Relaxed crystal structures

MgSc(CN2)N (R3m), relaxed in r2SCAN:
{"group": "R3m", "cell": {"a": 3.228, "c": 22.141}, "sites": [["N", "3a", 0, 0, 0], ["Sc", "3a", 0, 0, 0.7151], ["N", "3a", 0, 0, 0.4431], ["C", "3a", 0, 0, 0.4986], ["N", "3a", 0, 0, 0.5535], ["Mg", "3a", 0, 0, 0.2737]]}

YMg(CN2)N (R3m), relaxed in r2SCAN:
{"group": "R3m", "cell": {"a": 3.41, "c": 22.644}, "sites": [["N", "3a", 0, 0, 0], ["Y", "3a", 0, 0, 0.7181], ["N", "3a", 0, 0, 0.4501], ["C", "3a", 0, 0, 0.5043], ["N", "3a", 0, 0, 0.5583], ["Mg", "3a", 0, 0, 0.2748]]}

MgSc(CN2)N (P21/m), relaxed in r2SCAN:
{"group": "P2_1/m", "cell": {"a": 5.553, "b": 3.23, "c": 7.65, "beta": 104.28}, "sites": [["N", "2e", 0.2351, 0.75, -0.0044], ["Sc", "2e", 0.9683, 0.75, 0.1613], ["Mg", "2e", 0.4712, 0.25, 0.1636], ["N", "2e", 0.6861, 0.75, 0.3314], ["C", "2e", 0.7431, 0.75, 0.496], ["N", "2e", 0.7999, 0.75, 0.661]]}

Mg2Hf(CN2)N2 (P-3m1), relaxed in r2SCAN:
{"group": "P-3m1", "cell": {"a": 3.201, "c": 9.844}, "sites": [["Hf", "1a", 0, 0, 0], ["N", "2d", "1/3", "2/3", 0.1227], ["Mg", "2d", "1/3", "2/3", 0.74], ["N", "2c", 0, 0, 0.3758], ["C", "1b", 0, 0, 0.5]]}

Mg2Sn(CN2)N2 (P-3m1), relaxed in r2SCAN:
{"group": "P-3m1", "cell": {"a": 3.193, "c": 9.879}, "sites": [["Sn", "1a", 0, 0, 0], ["N", "2d", "1/3", "2/3", 0.125], ["Mg", "2d", "1/3", "2/3", 0.7388], ["N", "2c", 0, 0, 0.3763], ["C", "1b", 0, 0, 0.5]]}

Mg5Sn3(CN2)2N6 (R-3m), relaxed in r2SCAN:
{"group": "R-3m", "cell": {"a": 3.186, "c": 74.764}, "sites": [["Sn", "3a", 0, 0, 0], ["Sn", "6c", 0, 0, 0.1322], ["Mg", "3b", 0, 0, 0.5], ["Mg", "6c", 0, 0, 0.3679], ["Mg", "6c", 0, 0, 0.2356], ["C", "6c", 0, 0, 0.0661], ["N", "6c", 0, 0, 0.0498], ["N", "6c", 0, 0, 0.0825], ["N", "6c", 0, 0, 0.3168], ["N", "6c", 0, 0, 0.449], ["N", "6c", 0, 0, 0.1846]]}

Mg5Sn3(CN2)2N6 (R-3m), relaxed in PBEsol:
{"group": "R-3m", "cell": {"a": 3.186, "c": 74.844}, "sites": [["Sn", "3a", 0, 0, 0], ["Sn", "6c", 0, 0, 0.1322], ["Mg", "3b", 0, 0, 0.5], ["Mg", "6c", 0, 0, 0.2988], ["Mg", "6c", 0, 0, 0.2356], ["C", "6c", 0, 0, 0.0661], ["N", "6c", 0, 0, 0.0497], ["N", "6c", 0, 0, 0.0825], ["N", "6c", 0, 0, 0.3499], ["N", "6c", 0, 0, 0.449], ["N", "6c", 0, 0, 0.1845]]}

Mg4HfSn(CN2)2N4 (P2/m), relaxed in PBEsol:
{"group": "P2/m", "cell": {"a": 5.525, "b": 3.192, "c": 9.889, "beta": 89.68}, "sites": [["Hf", "1a", 0, 0, 0], ["Sn", "1e", 0.5, 0.5, 0], ["N", "2m", 0.3357, 0, 0.1249], ["N", "2n", 0.8411, 0.5, 0.1251], ["Mg", "2m", 0.6686, 0, 0.259], ["Mg", "2n", 0.1679, 0.5, 0.2623], ["N", "2m", 0.0006, 0, 0.3759], ["N", "2n", 0.5005, 0.5, 0.3757], ["C", "1c", 0, 0, 0.5], ["C", "1h", 0.5, 0.5, 0.5]]}
